Relaxed structures from a DFT study of the aqueous equilibrium [Zr(C2H4NO2)(OH)3(H2O)] ⇌ [Zr(C2H4NO2)(OH)4]⁻ + H⁺; ligand, in any protonation state: glycinate

They can include metastable forms and fragments. Learned potentials proposed many of the starting structures.

A dissolved species (2 C, 9 H, 1 N, 6 O and 1 Zr atoms, singlet), relaxed in B3LYP-D4 in a continuum of water:
19
pbc="F F F"
Zr -1.147 0.389 -0.012
N 1.221 0.613 0.349
C 2.011 0.059 -0.761
C 1.195 -0.951 -1.564
O -0.083 -0.925 -1.358
O 1.747 -1.701 -2.373
H 1.43 0.114 1.217
H 1.472 1.59 0.517
H 2.946 -0.412 -0.424
H 2.28 0.868 -1.458
O -1.213 1.937 -1.271
O -0.665 -1.482 1.372
O -1.313 1.323 1.746
O -2.939 -0.456 -0.342
H -1.096 2.881 -1.097
H -0.649 -2.353 0.943
H -1.205 -1.587 2.172
H -0.723 1.439 2.502
H -3.27 -1.345 -0.156

A dissolved species (2 C, 11 H, 1 N, 7 O and 1 Zr atoms, singlet), relaxed in B3LYP-D4 in a continuum of water:
22
pbc="F F F"
Zr 0.856 0.84 1.11
N -0.671 -1.404 -1.605
C -1.446 -0.243 -2.101
C -1.689 0.808 -1.02
O -1.091 0.644 0.101
O -2.44 1.752 -1.292
H -1.189 -1.92 -0.885
H -0.475 -2.061 -2.369
H -0.876 0.226 -2.916
H -2.408 -0.585 -2.505
O 0.974 2.69 0.296
O 2.749 0.821 1.838
O 1.495 -0.389 -0.485
O 0 1.279 2.899
O 0.344 -1.328 1.929
H 2.276 -0.953 -0.4
H -0.405 -1.432 2.537
H 0.235 3.098 -0.176
H -0.297 0.709 3.619
H 3.528 0.566 1.325
H 0.268 -1.079 -1.173
H 0.261 -2.04 1.274

A dissolved species (2 C, 7 H, 1 N, 5 O and 1 Zr atoms, singlet), relaxed in B3LYP-D4 in a continuum of water:
16
pbc="F F F"
Zr -0.414 -1.208 0.156
N -0.491 1.065 -0.53
C 0.756 1.8 -0.26
C 1.568 1.09 0.817
O 1.183 -0.122 1.081
O 2.53 1.639 1.354
H -0.752 1.136 -1.517
H -1.269 1.481 -0.008
H 1.376 1.814 -1.169
H 0.576 2.843 0.039
O -0.845 -2.142 1.874
O 0.698 -2.346 -1.022
O -2.226 -1.225 -0.638
H -0.198 -2.298 2.578
H 0.382 -2.915 -1.739
H -2.872 -0.612 -1.015

A dissolved species (2 C, 9 H, 1 N, 6 O and 1 Zr atoms, singlet), relaxed in B3LYP-D4 in a continuum of water:
19
pbc="F F F"
Zr 0.059 -0.501 1.144
N -1.095 0.757 -0.549
C -0.18 1.478 -1.449
C 1.201 1.63 -0.82
O 1.432 0.875 0.206
O 2.029 2.408 -1.303
H -1.689 1.421 -0.044
H -1.73 0.162 -1.084
H -0.043 0.897 -2.374
H -0.561 2.468 -1.736
O -1.55 -1.685 1.116
O 0.581 -1.669 -0.862
O 1.497 -1.603 2.015
O -0.43 0.739 2.629
H -2.257 -1.85 0.479
H 1.499 -1.63 -1.176
H 0.332 -2.607 -0.888
H 2.181 -2.159 1.618
H -1.277 0.869 3.078

A dissolved species (2 C, 11 H, 1 N, 7 O and 1 Zr atoms, singlet), relaxed in B3LYP-D4 in a continuum of water:
22
pbc="F F F"
Zr 0.002 -0.307 -0.742
N -0.328 1.379 0.934
C 0.77 1.437 1.909
C 1.492 0.095 1.988
O 1.262 -0.72 1.017
O 2.265 -0.143 2.925
H -0.464 2.291 0.491
H -1.207 1.157 1.407
H 0.432 1.734 2.913
H 1.514 2.177 1.579
O 1.526 0.909 -1.312
O -1.45 -1.3 0.902
O -1.821 0.366 -1.352
O 0.405 -2.262 -1.188
O -0.059 -0.473 -3.145
H -0.965 -0.317 -3.462
H 1.555 1.233 -2.224
H -1.021 -1.955 1.475
H -2.497 0.684 -0.737
H 0.649 -2.866 -0.473
H -2.227 -1.747 0.529
H 0.168 -1.372 -3.436

A dissolved species (2 C, 9 H, 1 N, 6 O and 1 Zr atoms, singlet), relaxed in B3LYP-D4 in a continuum of water:
19
pbc="F F F"
Zr -0.883 1.359 -0.779
N 1.727 -1.36 0.199
C 0.795 -1.756 1.281
C -0.663 -1.447 0.947
O -1.537 -1.9 1.694
O -0.882 -0.722 -0.088
H 1.569 -1.912 -0.653
H 2.701 -1.515 0.485
H 0.91 -2.828 1.489
H 1.066 -1.196 2.188
O -1.657 0.646 -2.503
O -0.734 3.239 -1.376
O -2.089 1.753 0.797
O 1.138 1.17 -0.415
H -2.013 -0.252 -2.56
H 1.76 1.897 -0.561
H -0.358 4.125 -1.409
H -2.457 1.027 1.321
H 1.607 -0.327 -0.057

A dissolved species (2 C, 13 H, 1 N, 8 O and 1 Zr atoms, singlet), relaxed in B3LYP-D4 in a continuum of water:
25
pbc="F F F"
Zr -0.988 0.282 -0.499
N 2.218 -1.415 0.811
C 1.579 -1.875 2.044
C 0.081 -1.584 2.112
O -0.481 -1.051 1.087
O -0.532 -1.89 3.145
H 1.96 -2.013 0.023
H 3.234 -1.478 0.903
H 2.04 -1.36 2.901
H 1.704 -2.958 2.223
O -2.588 -0.988 -0.586
O -1.699 1.768 0.681
O -0.231 2.38 -1.715
O -2.48 1.068 -2.197
O 1.131 0.93 0.318
O 0.094 -0.509 -2.026
H -2.648 -1.713 0.052
H -1.397 2.679 0.794
H 0.523 2.256 -2.314
H 0.029 3.1 -1.118
H -2.33 2.006 -2.4
H -3.421 0.977 -1.977
H 1.667 0.062 0.486
H 1.658 1.468 -0.292
H 0.877 -0.142 -2.458

A dissolved species (2 C, 9 H, 1 N, 6 O and 1 Zr atoms, singlet), relaxed in B3LYP-D4 in a continuum of water:
19
pbc="F F F"
Zr -0.568 -0.935 0.635
N -0.759 1.114 -0.607
C 0.469 1.925 -0.572
C 1.374 1.504 0.582
O 1.077 0.374 1.14
O 2.336 2.204 0.911
H -1.534 1.627 -0.177
H -1.043 0.934 -1.572
H 1.043 1.764 -1.497
H 0.261 3.002 -0.497
O -1.99 -1.614 -0.592
O -1.723 -0.319 2.146
O 0.265 -2.587 1.42
O 0.878 -1.281 -1.211
H -2.262 -1.393 -1.492
H -1.442 0.103 2.97
H 1.057 -3.078 1.163
H 0.728 -2.097 -1.715
H 1.833 -1.249 -1.036

A dissolved species (2 C, 11 H, 1 N, 7 O and 1 Zr atoms, singlet), relaxed in B3LYP-D4 in a continuum of water:
22
pbc="F F F"
Zr -1.003 -0.323 -1.243
N 1.281 -0.112 1.835
C 2.239 0.689 1.039
C 1.568 1.447 -0.106
O 2.249 2.269 -0.731
O 0.34 1.173 -0.349
H 0.731 -0.797 1.201
H 1.774 -0.652 2.555
H 2.983 0.003 0.607
H 2.763 1.397 1.694
O -2.137 -1.885 -1.871
O -0.037 -1.624 0.111
O 0.264 -0.349 -2.822
O -2.341 1.075 -1.859
O -2.248 0.016 0.743
H -2.704 0.863 0.872
H -1.92 -2.812 -1.705
H -3.116 1.453 -1.422
H -0.481 -2.409 0.459
H 1 0.274 -2.909
H 0.602 0.488 2.317
H -1.806 -0.184 1.584

A dissolved species (2 C, 9 H, 1 N, 6 O and 1 Zr atoms, singlet), relaxed in B3LYP-D4 in a continuum of water:
19
pbc="F F F"
Zr 0.695 0.669 1.776
N -1.555 -0.612 -2.557
C -0.259 -1.096 -2.019
C 0.056 -0.463 -0.681
O 1.124 -0.793 -0.097
O -0.738 0.375 -0.173
H -1.554 0.409 -2.692
H -1.758 -1.046 -3.469
H 0.533 -0.852 -2.74
H -0.31 -2.188 -1.911
O -0.379 2.072 2.759
O -0.361 -0.943 2.414
O 2.311 0.25 2.916
O 1.583 2.017 0.544
H -2.338 -0.834 -1.926
H -1.047 1.838 3.42
H -0.849 -1.652 1.977
H 3.122 0.776 2.867
H 1.723 2.074 -0.409

A dissolved species (2 C, 11 H, 1 N, 7 O and 1 Zr atoms, singlet), relaxed in B3LYP-D4 in a continuum of water:
22
pbc="F F F"
Zr 0.179 0.427 -0.601
N 0.551 -1.899 -0.049
C 0.586 -2.135 1.398
C -0.307 -1.122 2.104
O -0.622 -0.084 1.405
O -0.663 -1.302 3.276
H -0.222 -2.415 -0.475
H 1.403 -2.241 -0.498
H 1.61 -1.974 1.769
H 0.287 -3.157 1.678
O 0.358 2.066 -1.845
O 2.156 0.402 -0.164
O 0.007 2.372 0.735
O -0.151 -0.654 -2.305
O -2.157 0.785 -0.711
H 0.586 1.914 -2.772
H 2.67 1.221 -0.202
H -0.246 3.19 0.276
H -0.564 2.298 1.516
H -0.4 -0.165 -3.103
H -2.479 1.269 -1.488
H -2.58 1.203 0.056

A dissolved species with 12 outer waters (2 C, 33 H, 1 N, 18 O and 1 Zr atoms, singlet), relaxed in B3LYP-D4 in a continuum of water:
55
pbc="F F F"
Zr -0.238 0.419 -0.971
N 2.079 0.065 -0.507
C 2.813 -0.374 -1.7
C 1.89 -1.097 -2.671
O 0.623 -0.907 -2.49
O 2.346 -1.796 -3.585
H 2.166 -0.636 0.233
H 2.493 0.931 -0.127
H 3.67 -1.021 -1.463
H 3.204 0.506 -2.236
O 0.191 2.068 -2.043
O -0.394 -1.642 0.122
O -0.324 1.237 0.862
O -2.149 0.111 -1.531
H 0.266 2.13 -3.006
H -0.464 -2.381 -0.531
H -1.218 -1.718 0.682
H 0.185 0.987 1.676
H -2.62 -0.751 -1.504
O 1.64 -1.931 1.976
H 0.89 -1.987 1.341
H 1.663 -2.785 2.432
O -0.739 3.91 1.265
H -0.487 4.086 2.184
H -0.625 2.933 1.152
O 0.888 0.459 3.159
H 1.172 -0.439 2.873
H 0.054 0.325 3.666
O -2.692 -1.796 1.462
H -2.727 -2.307 2.284
H -2.819 -0.842 1.716
O -4.078 1.658 -0.37
H -4.928 1.259 -0.605
H -3.398 1.122 -0.857
O -3.366 -2.413 -1.223
H -2.553 -2.863 -1.53
H -3.246 -2.324 -0.255
O -0.79 -3.274 -2.036
H -0.343 -4.104 -2.256
H -0.312 -2.568 -2.52
O 5.07 -2.116 -3.946
H 5.274 -3.011 -3.638
H 4.103 -2.012 -3.784
O -2.807 0.851 1.945
H -1.918 1.028 1.545
H -3.433 1.181 1.259
O 1.288 4.155 -0.653
H 0.61 4.242 0.055
H 0.915 3.442 -1.228
O 3.21 2.619 0.561
H 2.532 3.218 0.156
H 3.003 2.617 1.508
O -1.62 0.196 4.394
H -1.762 0.842 5.102
H -2.191 0.497 3.656

A dissolved species with 12 outer waters (2 C, 33 H, 1 N, 18 O and 1 Zr atoms, singlet), relaxed in B3LYP-D4 in a continuum of water:
55
pbc="F F F"
Zr 0.477 0.94 -0.982
N 2.821 0.874 -0.462
C 3.634 0.365 -1.574
C 2.775 -0.436 -2.544
O 1.503 -0.24 -2.462
O 3.298 -1.201 -3.367
H 2.946 0.282 0.367
H 3.112 1.822 -0.206
H 4.476 -0.255 -1.235
H 4.051 1.207 -2.148
O 0.756 2.72 -1.872
O 0.437 -1.14 0.016
O 0.31 1.594 0.955
O -1.34 0.507 -1.723
H 0.513 3.002 -2.765
H 0.35 -1.916 -0.618
H -0.313 -1.242 0.671
H 0.718 1.073 1.664
H -1.672 -0.362 -2.037
O -1.654 -1.321 1.665
H -1.558 -1.688 2.577
H -1.875 -0.371 1.813
O 1.284 4.054 1.683
H 1.742 3.899 2.522
H 0.902 3.174 1.436
O -3.604 1.17 -0.418
H -4.138 1.825 -0.89
H -2.78 1.034 -0.962
O 2.758 -1.473 1.519
H 2.527 -1.37 2.454
H 1.897 -1.437 1.043
O -2.405 -2.021 -2.272
H -3.013 -1.963 -1.487
H -2.962 -2.25 -3.031
O -3.857 -1.609 -0.02
H -3.123 -1.655 0.635
H -3.972 -0.643 -0.156
O -2.628 0.562 4.543
H -2.493 0.927 3.636
H -2.208 1.199 5.139
O 2.846 4.114 -0.661
H 2.417 4.181 0.22
H 2.149 3.674 -1.199
O -2.226 1.409 1.952
H -1.325 1.593 1.588
H -2.827 1.443 1.172
O 1.52 -3.226 -3.94
H 2.042 -4.036 -4.049
H 2.186 -2.505 -3.82
O 0.007 -3.179 -1.618
H -0.877 -2.872 -1.924
H 0.564 -3.208 -2.433
O -1.576 -1.969 4.344
H -0.687 -2.002 4.729
H -1.905 -1.054 4.533

A dissolved species with 12 outer waters (2 C, 35 H, 1 N, 19 O and 1 Zr atoms, singlet), relaxed in B3LYP-D4 in a continuum of water:
58
pbc="F F F"
Zr -0.302 0.722 -0.06
N -0.342 2.147 1.855
C 0.999 2.358 2.413
C 1.878 1.146 2.15
O 1.416 0.287 1.307
O 2.976 1.045 2.717
H -0.771 3.042 1.61
H -0.95 1.721 2.556
H 0.985 2.572 3.492
H 1.475 3.213 1.911
O 0.806 2.197 -0.778
O -1.427 -0.573 1.614
O -2.246 1.422 -0.163
O 0.15 -1.241 -0.657
O -0.822 0.559 -2.378
H -1.425 1.297 -2.649
H 1.67 2.138 -1.25
H -0.919 -1.331 2.015
H -2.752 1.602 0.654
H 0.254 -1.871 0.071
H -2.183 -0.979 1.137
H -1.303 -0.277 -2.579
O -0.041 -2.639 2.664
H -0.448 -3.487 2.431
H 0.846 -2.65 2.229
O 2.406 -2.271 1.426
H 2.127 -1.329 1.311
H 2.449 -2.626 0.524
O 3.157 1.945 -2.231
H 3.692 1.262 -1.761
H 2.666 1.427 -2.909
O -3.526 -1.037 -0.279
H -3.169 -0.126 -0.408
H -3.128 -1.555 -1.009
O 4.507 -0.211 -1.111
H 4.628 -0.342 -0.142
H 3.794 -0.837 -1.373
O -5.679 -0.299 1.261
H -5.026 -0.725 0.659
H -5.974 -1.005 1.855
O 4.809 -0.698 1.635
H 4.2 -0.036 2.042
H 4.251 -1.5 1.621
O -2.612 2.607 -2.52
H -3.466 2.368 -2.911
H -2.648 2.274 -1.582
O -1.819 -2.016 -2.271
H -1.032 -1.931 -1.664
H -1.625 -2.743 -2.881
O 2.374 -1.722 -2.059
H 1.54 -1.573 -1.528
H 2.402 -2.67 -2.255
O 1.594 0.271 -3.857
H 0.73 0.451 -3.429
H 1.922 -0.518 -3.369
O -3.661 1.313 2.355
H -4.433 0.786 2.045
H -2.97 0.644 2.501

A dissolved species with 12 outer waters (2 C, 35 H, 1 N, 19 O and 1 Zr atoms, singlet), relaxed in B3LYP-D4 in a continuum of water:
58
pbc="F F F"
Zr -0.525 0.506 -0.55
N -1.136 2.048 1.168
C -0.134 2.153 2.24
C 0.751 0.918 2.275
O 0.742 0.182 1.225
O 1.458 0.671 3.27
H -1.311 2.965 0.753
H -2.027 1.725 1.55
H -0.588 2.312 3.228
H 0.533 3.006 2.042
O 0.869 1.953 -0.891
O -1.904 -0.662 0.958
O -2.371 1.047 -1.28
O 0.047 -1.469 -0.923
O -0.214 0.427 -2.886
H -0.991 0.017 -3.351
H 0.766 2.488 -1.701
H -1.386 -1.407 1.352
H -3.146 1.043 -0.698
H 0.124 -2.026 -0.123
H -2.672 -1.101 0.504
H 0.584 -0.089 -3.114
O -0.248 -2.719 1.66
H -0.59 -3.601 1.869
H 0.468 -2.537 2.328
O 1.408 2.275 5.523
H 1.026 1.723 6.221
H 1.403 1.701 4.721
O 3.349 2.216 0.181
H 3.568 1.267 0.245
H 2.434 2.192 -0.201
O 3.234 -0.685 0.214
H 2.358 -0.474 0.604
H 3.037 -0.879 -0.728
O 1.744 -2.125 3.408
H 1.734 -1.143 3.389
H 2.554 -2.378 2.905
O 2.208 -1.178 -2.413
H 2.478 -1.972 -2.898
H 1.417 -1.446 -1.864
O 0.142 3.201 -3.462
H -0.737 3.462 -3.1
H 0.057 2.231 -3.545
O -2.346 3.596 -2.277
H -2.398 2.667 -1.933
H -3.076 3.672 -2.91
O 3.957 -2.751 1.838
H 3.815 -3.594 1.382
H 3.748 -2.055 1.163
O -3.872 -1.94 -0.397
H -3.267 -2.361 -1.056
H -4.255 -2.674 0.106
O -1.965 -2.734 -2.185
H -1.714 -3.633 -2.441
H -1.163 -2.321 -1.754
O -2.655 -0.449 -3.603
H -2.792 0.096 -2.793
H -2.527 -1.355 -3.246

A dissolved species (2 C, 8 H, 1 N, 6 O and 1 Zr atoms, charge -1, singlet), relaxed in B3LYP-D4 in a continuum of water:
18
pbc="F F F"
Zr -1.198 0.071 0.468
N 0.894 0.963 -0.431
C 1.979 -0.026 -0.361
C 1.439 -1.457 -0.37
O 0.194 -1.596 -0.09
O 2.214 -2.399 -0.606
H 1.169 1.825 0.044
H 0.713 1.22 -1.404
H 2.517 0.096 0.592
H 2.717 0.089 -1.169
O -0.169 0.095 2.235
O -1.737 -0.051 -1.517
O -1.89 1.976 0.664
O -2.698 -1.13 1.172
H 0.723 -0.181 2.479
H -1.267 -0.506 -2.227
H -2.227 2.512 -0.067
H -3.373 -1.503 0.589

A dissolved species (2 C, 10 H, 1 N, 7 O and 1 Zr atoms, charge -1, singlet), relaxed in B3LYP-D4 in a continuum of water:
21
pbc="F F F"
Zr -1.01 -1.124 -0.499
N 0.568 1.897 0.397
C 1.914 1.413 0.763
C 2.101 -0.093 0.558
O 3.215 -0.559 0.856
O 1.131 -0.775 0.097
H 0.302 1.643 -0.59
H 0.49 2.911 0.525
H 2.663 1.942 0.158
H 2.104 1.648 1.82
O -1.465 0.286 1.069
O -0.55 0.582 -1.694
O -0.969 -2.662 0.873
O -0.374 -2.4 -2.012
O -2.972 -1.273 -1.038
H -0.201 1.406 0.94
H -1.614 -0.087 1.949
H -1.285 0.975 -2.187
H -0.262 -2.879 1.494
H -0.12 -2.081 -2.888
H -3.665 -0.769 -0.59

A dissolved species (2 C, 10 H, 1 N, 7 O and 1 Zr atoms, charge -1, singlet), relaxed in B3LYP-D4 in a continuum of water:
21
pbc="F F F"
Zr -1.014 -0.99 0.469
N -0.131 0.861 -0.879
C 0.524 2.044 -0.297
C 1.947 1.801 0.217
O 2.507 2.777 0.771
O 2.489 0.667 0.039
H 0.475 0.466 -1.604
H -0.967 1.174 -1.38
H -0.082 2.417 0.541
H 0.596 2.864 -1.032
O -1.227 -1.775 -1.403
O -0.176 -0.049 2.058
O 1.224 -1.597 0.146
O -1.425 -2.734 1.448
O -2.781 0.001 0.562
H 1.759 -0.744 0.061
H -0.661 -1.768 -2.185
H -1.709 -3.54 0.996
H -3.459 -0.015 -0.127
H 0.721 0.243 2.262
H 1.391 -2.104 -0.664

A dissolved species (2 C, 8 H, 1 N, 6 O and 1 Zr atoms, charge -1, singlet), relaxed in B3LYP-D4 in a continuum of water:
18
pbc="F F F"
Zr 0.765 -0.565 0.87
N 0.18 1.066 -0.852
C -1.273 1.135 -1.067
C -1.963 -0.175 -0.684
O -1.289 -0.976 0.058
O -3.126 -0.386 -1.069
H 0.549 1.994 -0.636
H 0.648 0.766 -1.71
H -1.698 1.911 -0.411
H -1.541 1.399 -2.101
O 2.593 0.317 1.088
O -0.17 0.771 2.101
O 1.367 -1.689 -0.743
O 0.729 -2.102 2.216
H 0.95 -3.014 1.98
H -0.961 1.316 2.011
H 3.344 0.113 0.514
H 0.897 -1.882 -1.564

A dissolved species (2 C, 10 H, 1 N, 7 O and 1 Zr atoms, charge -1, singlet), relaxed in B3LYP-D4 in a continuum of water:
21
pbc="F F F"
Zr -0.279 1.598 0.502
N 0.376 -2.278 0.009
C 0.14 -1.962 -1.402
C 0.63 -0.576 -1.822
O 0.795 -0.356 -3.034
O 0.828 0.298 -0.905
H -0.027 -3.193 0.223
H 1.379 -2.361 0.19
H -0.948 -1.969 -1.588
H 0.587 -2.699 -2.09
O -1.9 1.041 -0.628
O -0.636 -0.437 1.6
O -0.019 3.374 -0.469
O -1.322 2.383 2.07
O 1.553 1.616 1.452
H 2.308 1.066 1.204
H 0.729 3.96 -0.288
H -1.733 1.863 2.774
H -0.236 -1.195 1.012
H -2.027 0.334 -1.273
H -0.198 -0.508 2.462

A dissolved species (2 C, 10 H, 1 N, 7 O and 1 Zr atoms, charge -1, singlet), relaxed in B3LYP-D4 in a continuum of water:
21
pbc="F F F"
Zr 0.195 1.054 1.143
N -0.851 -1.718 -0.751
C 0.11 -1.675 -1.871
C 1.153 -0.562 -1.742
O 1.983 -0.472 -2.664
O 1.124 0.193 -0.718
H -1.52 -2.486 -0.866
H -0.375 -1.8 0.183
H -0.441 -1.531 -2.811
H 0.636 -2.639 -1.931
O -1.673 0.675 0.137
O 2.092 1.314 1.947
O 0.222 -1.009 1.65
O 0.292 2.872 0.156
O -0.746 1.691 2.835
H -1.373 -0.801 -0.632
H -2.024 1.375 -0.43
H 2.647 2.08 1.748
H -0.217 -1.261 2.475
H 0.475 3.015 -0.781
H -1.709 1.687 2.924

A dissolved species (2 C, 8 H, 1 N, 6 O and 1 Zr atoms, charge -1, singlet), relaxed in B3LYP-D4 in a continuum of water:
18
pbc="F F F"
Zr -0.796 0.461 0.917
N 1.304 0.142 -0.249
C 1.115 -0.486 -1.565
C -0.159 -1.332 -1.607
O -1.019 -1.106 -0.684
O -0.314 -2.152 -2.528
H 1.891 -0.451 0.342
H 1.807 1.027 -0.349
H 1.974 -1.103 -1.869
H 0.991 0.301 -2.326
O -1.042 1.86 -0.567
O -0.052 -1.059 2.086
O -0.079 1.899 2.191
O -2.749 0.265 1.428
H -0.494 2.098 -1.325
H 0.7 -1.655 1.981
H 0.335 1.647 3.028
H -3.411 -0.356 1.098

A dissolved species with 12 outer waters (2 C, 32 H, 1 N, 18 O and 1 Zr atoms, charge -1, singlet), relaxed in B3LYP-D4 in a continuum of water:
54
pbc="F F F"
Zr -0.448 -0.451 0.23
N 1.377 0.284 1.597
C 1.939 1.559 1.134
C 0.902 2.386 0.389
O -0.181 1.776 0.065
O 1.149 3.571 0.1
H 2.131 -0.408 1.698
H 0.979 0.403 2.537
H 2.362 2.164 1.951
H 2.753 1.36 0.42
O -0.062 -2.345 0.864
O -2.214 -0.509 -0.868
O 0.724 -0.498 -1.433
O -1.673 0.028 1.884
H -2.457 0.574 1.698
H -0.706 -2.724 1.488
H 0.756 0.21 -2.113
H -2.945 0.001 -0.462
O -0.41 0.699 4.133
H -0.416 -0.086 4.7
H -0.952 0.442 3.334
O -2.318 2.915 -1.283
H -1.53 2.579 -0.794
H -2.395 2.296 -2.04
O 0.481 1.49 -3.429
H -0.469 1.239 -3.475
H 0.46 2.413 -3.089
O -3.378 -2.941 -0.325
H -2.822 -3.646 -0.689
H -2.928 -2.1 -0.594
O -3.857 1.411 0.481
H -4.812 1.559 0.424
H -3.446 2.065 -0.134
O -2.195 0.816 -3.171
H -2.844 0.471 -3.801
H -2.22 0.211 -2.373
O 0.146 4.126 -2.415
H -0.808 3.985 -2.266
H 0.522 4.013 -1.511
O -2.654 -2.529 2.404
H -2.361 -1.59 2.308
H -2.976 -2.756 1.505
O 2.308 -3.523 0.687
H 1.379 -3.165 0.787
H 2.251 -4.481 0.819
O 4.791 -0.427 -0.421
H 5.672 -0.714 -0.704
H 4.155 -1 -0.927
O 3.811 -1.549 1.964
H 4.249 -1.136 1.187
H 3.345 -2.327 1.587
O 2.936 -2.021 -1.6
H 2.784 -2.667 -0.877
H 2.116 -1.455 -1.58

A dissolved species with 12 outer waters (2 C, 32 H, 1 N, 18 O and 1 Zr atoms, charge -1, singlet), relaxed in B3LYP-D4 in a continuum of water:
54
pbc="F F F"
Zr -0.355 0.031 -0.02
N 1.627 -0.777 1.099
C 2.685 0.241 1.155
C 2.102 1.643 1.028
O 0.864 1.712 0.722
O 2.829 2.645 1.183
H 1.993 -1.638 0.669
H 1.329 -1.034 2.044
H 3.29 0.182 2.073
H 3.371 0.103 0.305
O -0.934 -1.888 -0.199
O -1.8 1.29 -0.863
O 0.777 0.213 -1.721
O -1.304 0.254 1.844
H -1.374 1.154 2.227
H -1.323 -2.432 0.524
H 1.072 1.092 -2.043
H -2.702 1.24 -0.515
O -1.34 3.892 0.115
H -0.399 4.125 -0.04
H -1.451 2.997 -0.285
O 1.401 4.469 -0.341
H 1.955 3.933 0.28
H 1.802 5.351 -0.368
O -0.353 -1.608 3.509
H -0.604 -1.423 4.426
H -0.717 -0.847 2.972
O 0.546 -3.483 -1.782
H -0.04 -2.927 -1.199
H 0.762 -2.886 -2.54
O -3.724 -0.913 1.814
H -4.184 -0.664 2.629
H -2.857 -0.416 1.84
O -1.445 2.534 -3.21
H -1.649 2.066 -2.353
H -1.966 3.35 -3.181
O 1.103 -1.56 -3.67
H 1.007 -0.858 -2.96
H 2.04 -1.547 -3.915
O 1.261 2.851 -2.66
H 1.329 3.445 -1.881
H 0.304 2.849 -2.894
O 2.82 -3.192 -0.278
H 2.016 -3.375 -0.827
H 2.895 -3.955 0.313
O -0.731 -5.794 -2.517
H -0.07 -6.497 -2.426
H -0.253 -4.966 -2.261
O -1.461 2.953 2.707
H -1.434 3.359 1.803
H -2.318 3.215 3.073
O -2.108 -3.193 1.998
H -2.823 -2.519 1.968
H -1.464 -2.795 2.627
